Relaxed surfaces of LiTe4Zr30N10Ge8 (P2/m)

Miller indices refer to the conventional cell with roughly a = 31.6 Å, b = 3.5 Å, c = 8.6 Å, beta = 91.2°. A slab's termination, or an adsorbate's site, needn't be the most stable one. Unless it was free, the lattice is the bulk crystal's, which may come from another functional.

A (100) slab (16 Ge, 2 Li, 20 N, 8 Te and 60 Zr atoms), relaxed in r2SCAN:
106
Lattice="7.0601 0 0 0 8.6081 0 0 0 47.1748" pbc="T T F"
Li 0 8.267 8.007
Te 1.759 1.434 9.241
Te 5.301 1.434 9.241
Te 3.53 5.773 9.578
Te 0 5.854 9.551
Zr 0 3.112 11.041
Zr 3.53 3.112 11.037
Zr 0 8.438 11.111
Zr 3.53 8.419 11.061
Zr 1.764 5.776 11.869
Zr 5.296 5.776 11.869
N 1.769 3.58 12.384
N 5.291 3.58 12.384
N 1.776 7.957 12.423
N 5.284 7.957 12.423
Zr 1.77 1.475 13.177
Zr 5.29 1.475 13.177
Zr 0 4.06 13.886
Zr 3.53 4.059 13.89
Zr 0 7.487 13.917
Zr 3.53 7.486 13.908
Ge 1.766 5.768 15.236
Ge 5.294 5.768 15.236
Ge 0 1.472 15.261
Ge 3.53 1.471 15.263
Zr 1.766 3.177 16.572
Zr 5.294 3.177 16.572
Zr 1.765 8.371 16.576
Zr 5.295 8.371 16.576
Zr 0 5.775 17.352
Zr 3.53 5.774 17.354
N 0 3.626 18.018
N 3.53 3.625 18.019
N 0 7.923 18.022
N 3.53 7.923 18.022
Zr 0 1.471 18.665
Zr 3.53 1.47 18.666
Zr 1.765 4.075 19.456
Zr 5.295 4.075 19.456
Zr 1.765 7.473 19.458
Zr 5.295 7.473 19.458
Ge 1.765 1.47 20.775
Ge 5.295 1.47 20.775
Ge 0 5.774 20.83
Ge 3.53 5.773 20.83
Zr 0 3.175 22.145
Zr 3.53 3.175 22.145
Zr 0 8.373 22.146
Zr 3.53 8.373 22.146
Zr 1.765 5.774 22.934
Zr 5.295 5.774 22.934
N 1.765 3.622 23.587
N 5.295 3.622 23.587
N 1.765 7.926 23.587
N 5.295 7.926 23.587
Zr 1.765 1.47 24.24
Zr 5.295 1.47 24.24
Zr 0 4.069 25.029
Zr 3.53 4.069 25.029
Zr 0 7.48 25.029
Zr 3.53 7.48 25.029
Ge 0 1.471 26.345
Ge 3.53 1.471 26.344
Ge 1.765 5.774 26.4
Ge 5.295 5.774 26.4
Zr 1.765 3.169 27.719
Zr 5.295 3.169 27.719
Zr 1.765 8.38 27.717
Zr 5.295 8.38 27.717
Zr 0 5.774 28.509
Zr 3.53 5.774 28.51
N 0 3.62 29.156
N 3.53 3.618 29.157
N 0 7.93 29.153
N 3.53 7.93 29.153
Zr 0 1.47 29.821
Zr 3.53 1.469 29.822
Zr 1.764 4.067 30.602
Zr 5.296 4.067 30.602
Zr 1.765 7.481 30.598
Zr 5.295 7.481 30.598
Ge 1.764 1.477 31.939
Ge 5.296 1.477 31.939
Ge 0 5.774 31.912
Ge 3.53 5.772 31.914
Zr 0 3.186 33.285
Zr 3.53 3.185 33.289
Zr 0 8.366 33.266
Zr 3.53 8.365 33.258
Zr 1.76 5.77 33.998
Zr 5.3 5.77 33.998
N 1.761 3.664 34.791
N 5.299 3.664 34.791
N 1.754 7.895 34.752
N 5.306 7.895 34.752
Zr 1.766 1.468 35.306
Zr 5.294 1.468 35.306
Zr 0 4.132 36.137
Zr 3.53 4.133 36.134
Zr 0 7.433 36.113
Zr 3.53 7.414 36.063
Te 3.53 1.391 37.624
Te 0 1.471 37.596
Te 1.771 5.81 37.933
Te 5.289 5.81 37.933
Li 3.53 7.585 39.168

A (001) slab (32 Ge, 4 Li, 40 N, 16 Te and 120 Zr atoms), relaxed in r2SCAN with the first 106 atoms held:
212
Lattice="7.0601 0 0 0 32.2037 0 0 0 32.2007" pbc="T T F"
Te 0 30.386 11.885
Te 3.53 30.386 11.885
Zr 1.765 28.082 11.951
Zr 5.295 28.082 11.951
Ge 1.765 24.718 12.085
Ge 5.295 24.718 12.085
Zr 0 22.605 12.18
Zr 3.53 22.605 12.18
Ge 0 19.13 12.326
Ge 3.53 19.13 12.326
Zr 1.765 17.027 12.415
Zr 5.295 17.027 12.415
Ge 1.765 13.565 12.562
Ge 5.295 13.565 12.562
Zr 0 11.458 12.65
Zr 3.53 11.458 12.65
Ge 0 8.054 12.793
Ge 3.53 8.054 12.793
Zr 1.765 5.968 12.879
Zr 5.295 5.968 12.879
Te 1.765 2.065 13.085
Te 5.295 2.065 13.085
Zr 0 26.112 13.744
Zr 3.53 26.112 13.744
Zr 1.765 20.575 13.965
Zr 5.295 20.575 13.965
Zr 0 15.008 14.208
Zr 3.53 15.008 14.208
N 1.765 27.622 14.151
N 5.295 27.622 14.151
Zr 1.765 9.441 14.442
Zr 5.295 9.441 14.442
N 0 22.027 14.354
N 3.53 22.027 14.354
Li 0 0.365 14.593
Li 3.53 0.365 14.593
Zr 0 3.949 14.635
Zr 3.53 3.949 14.635
N 1.765 16.466 14.593
N 5.295 16.466 14.593
Zr 0 28.984 14.551
Zr 3.53 28.984 14.551
Zr 1.765 23.491 14.743
Zr 5.295 23.491 14.743
N 0 10.906 14.832
N 3.53 10.906 14.832
N 1.765 5.311 15.034
N 5.295 5.311 15.034
Zr 0 17.924 14.978
Zr 3.53 17.924 14.978
Zr 1.765 12.357 15.221
Zr 5.295 12.357 15.221
Zr 0 6.82 15.442
Zr 3.53 6.82 15.442
Te 1.765 30.868 16.1
Te 5.295 30.868 16.1
Zr 1.765 26.965 16.307
Zr 5.295 26.965 16.307
Ge 0 24.878 16.393
Ge 3.53 24.878 16.393
Zr 0 21.475 16.536
Zr 3.53 21.475 16.536
Ge 1.765 19.368 16.624
Ge 5.295 19.368 16.624
Zr 1.765 15.906 16.771
Zr 5.295 15.906 16.771
Ge 0 13.803 16.86
Ge 3.53 13.803 16.86
Zr 0 10.328 17.006
Zr 3.53 10.328 17.006
Ge 1.765 8.215 17.101
Ge 5.295 8.215 17.101
Zr 1.765 4.851 17.235
Zr 5.295 4.851 17.235
Te 0 2.546 17.301
Te 3.53 2.546 17.301
Zr 0 29.163 17.874
Zr 3.53 29.163 17.874
Zr 1.765 23.638 18.15
Zr 5.295 23.638 18.15
Zr 0 18.069 18.387
Zr 3.53 18.069 18.387
N 1.765 27.838 18.381
N 5.295 27.838 18.381
Zr 1.765 12.5 18.614
Zr 5.295 12.5 18.614
N 0 22.213 18.662
N 3.53 22.213 18.662
Zr 0 6.943 18.864
Zr 3.53 6.943 18.864
N 1.765 16.649 18.893
N 5.295 16.649 18.893
Zr 0 26.354 18.922
Zr 3.53 26.354 18.922
N 0 11.085 19.124
N 3.53 11.085 19.124
Zr 1.765 20.797 19.172
Zr 5.295 20.797 19.172
N 1.765 5.46 19.406
N 5.295 5.46 19.406
Zr 0 15.228 19.399
Zr 3.53 15.228 19.399
Zr 1.765 9.659 19.636
Zr 5.295 9.659 19.636
Zr 0 4.135 19.912
Zr 3.53 4.135 19.912
Te 1.765 29.438 7.07
Ge 0.022 24.456 7.732
Ge 3.508 24.456 7.732
Zr 5.295 26.48 7.849
Zr 1.765 26.559 7.782
Ge 1.765 18.997 8.002
Ge 5.295 19.008 8.012
Zr 0.004 21.092 8.053
Zr 3.526 21.092 8.053
Ge 0 13.461 8.234
Ge 3.53 13.461 8.234
Zr 1.765 15.548 8.28
Zr 5.295 15.547 8.281
Ge 1.765 7.89 8.472
Ge 5.295 7.89 8.472
Zr 0 9.998 8.51
Zr 3.53 9.998 8.51
Te 0 2.499 8.634
Te 3.53 2.499 8.634
Zr 1.765 4.734 8.716
Zr 5.295 4.735 8.715
Zr 0.029 28.755 9.325
Zr 3.501 28.755 9.325
Zr 1.765 23.286 9.521
Zr 5.295 23.289 9.492
Zr 0 17.742 9.755
Zr 3.53 17.742 9.755
N 1.765 27.411 9.82
N 5.295 27.45 9.813
Zr 1.765 12.184 9.973
Zr 5.295 12.184 9.972
N 3.531 21.832 10.068
N 7.059 21.832 10.068
Zr 0 6.676 10.264
Zr 3.53 6.676 10.264
N 1.765 16.275 10.297
N 5.295 16.275 10.298
Zr 3.532 25.971 10.323
Zr 7.058 25.971 10.323
N 0 10.723 10.524
N 3.53 10.723 10.524
Zr 1.765 20.437 10.587
Zr 5.295 20.441 10.587
N 1.765 5.135 10.803
N 5.295 5.136 10.803
Zr 0 14.88 10.81
Zr 3.53 14.88 10.81
Zr 1.765 9.329 11.047
Zr 5.295 9.33 11.047
Zr 0 3.816 11.297
Zr 3.53 3.816 11.297
Zr 5.295 28.372 20.544
Te 0.005 30.688 20.46
Te 3.525 30.688 20.46
Zr 1.765 28.366 20.566
Ge 1.765 25.15 20.732
Ge 5.295 25.129 20.71
Zr 0.003 22.991 20.774
Zr 3.527 22.991 20.774
Zr 1.765 17.42 20.999
Zr 5.295 17.418 20.999
Ge 3.531 19.546 20.957
Ge 7.059 19.546 20.957
Zr 0 11.837 21.243
Zr 3.53 11.837 21.243
Ge 1.765 13.976 21.185
Ge 5.295 13.977 21.187
Zr 1.765 6.423 21.43
Zr 5.295 6.43 21.431
Ge 0.001 8.522 21.442
Ge 3.529 8.522 21.442
Te 5.295 2.5 21.604
Te 1.765 2.345 21.912
Zr 3.566 26.502 22.415
Zr 7.025 26.502 22.415
Li 3.742 0.432 22.458
Li 6.848 0.432 22.458
Zr 1.765 20.992 22.603
Zr 5.295 20.991 22.611
Zr 0.001 15.433 22.829
Zr 3.529 15.433 22.829
N 5.295 27.967 22.857
N 1.765 28.159 22.887
N -0.001 22.466 23.031
N 3.531 22.466 23.031
Zr 3.629 29.343 23.02
Zr 6.961 29.343 23.02
Zr 0.016 4.456 23.066
Zr 3.514 4.456 23.066
Zr 1.765 9.89 23.11
Zr 5.295 9.883 23.111
Zr 1.765 23.858 23.248
Zr 5.295 23.863 23.244
N 1.765 16.93 23.261
N 5.295 16.928 23.261
N 0 11.386 23.52
N 3.53 11.386 23.52
Zr 3.532 18.304 23.484
Zr 7.058 18.304 23.484
N 1.765 5.758 23.673
N 5.295 5.757 23.658
Zr 1.765 12.769 23.722
Zr 5.295 12.765 23.722
Zr 3.531 7.176 23.962
Zr 7.059 7.176 23.962
Te 5.295 31.313 24.406

A (001) slab (16 Ge, 2 Li, 20 N, 8 Te and 60 Zr atoms), relaxed in r2SCAN with the first 52 atoms held:
106
Lattice="3.53 0 0 0 32.2037 0 0 0 31.6279" pbc="T T F"
Zr 0 26.112 11.97
Zr 1.765 20.575 12.191
Zr 0 15.008 12.434
N 1.765 27.622 12.378
N 0 22.027 12.58
Zr 1.765 9.441 12.669
Li 0 0.365 12.819
N 1.765 16.466 12.819
Zr 0 28.984 12.777
Zr 0 3.949 12.861
Zr 1.765 23.491 12.97
N 0 10.906 13.058
Zr 0 17.924 13.204
N 1.765 5.311 13.261
Zr 1.765 12.357 13.447
Zr 0 6.82 13.668
Te 1.765 30.868 14.327
Zr 1.765 26.965 14.533
Ge 0 24.878 14.619
Zr 0 21.475 14.762
Ge 1.765 19.368 14.85
Zr 1.765 15.906 14.997
Ge 0 13.803 15.086
Zr 0 10.328 15.232
Ge 1.765 8.215 15.327
Te 0 2.546 15.528
Zr 1.765 4.851 15.461
Zr 0 29.163 16.1
Zr 1.765 23.638 16.377
Zr 0 18.069 16.613
N 1.765 27.838 16.607
Zr 1.765 12.5 16.841
N 0 22.213 16.888
Zr 0 6.943 17.091
N 1.765 16.649 17.119
Zr 0 26.354 17.148
N 0 11.085 17.351
Zr 1.765 20.797 17.398
N 1.765 5.46 17.632
Zr 0 15.228 17.626
Zr 1.765 9.659 17.862
Zr 0 4.135 18.138
Te 0 30.751 18.711
Zr 1.765 28.447 18.777
Ge 1.765 25.082 18.911
Zr 0 22.969 19.006
Zr 1.765 17.391 19.242
Ge 0 19.494 19.153
Ge 1.765 13.93 19.388
Zr 0 11.822 19.477
Ge 0 8.419 19.62
Zr 1.765 6.333 19.706
Zr 0 28.765 7.773
Zr 1.765 23.274 7.86
N 1.765 27.483 7.896
Zr 0 17.725 8.105
N 0 21.906 8.208
Zr 1.765 12.183 8.336
N 1.765 16.369 8.443
Zr 0 25.981 8.45
Zr 0 6.555 8.576
N 0 10.818 8.649
Zr 1.765 20.47 8.758
N 1.765 5.162 9.013
Zr 0 14.917 8.999
Zr 1.765 9.362 9.177
Zr 0 3.929 9.737
Te 0 30.392 10.122
Zr 1.765 28.036 10.193
Ge 1.765 24.764 10.266
Zr 0 22.62 10.408
Ge 0 19.174 10.522
Zr 1.765 17.052 10.655
Ge 1.765 13.607 10.761
Zr 0 11.467 10.88
Ge 0 8.158 10.96
Zr 1.765 6.077 11.153
Te 1.765 2.044 11.31
Te 1.765 2.448 19.909
Zr 0 26.488 20.57
Zr 1.765 20.948 20.777
Zr 0 15.385 21.022
N 1.765 27.977 20.96
N 0 22.386 21.182
Zr 1.765 9.834 21.256
Zr 0 4.335 21.436
N 1.765 16.819 21.414
Zr 0 29.387 21.357
Zr 1.765 23.886 21.617
N 0 11.265 21.661
Zr 0 18.329 21.83
N 1.765 5.693 21.858
Zr 1.765 12.768 22.085
Zr 0 7.249 22.278
Zr 1.765 27.306 23.028
Li 0 0.452 23.188
Zr 0 21.805 23.242
Ge 0 25.253 23.278
Te 1.765 30.471 23.39
Zr 1.765 16.265 23.486
Ge 1.765 19.724 23.473
Zr 0 10.711 23.729
Ge 0 14.191 23.708
Zr 1.765 5.406 23.958
Ge 1.765 8.616 23.95
Te 0 3.147 24.173
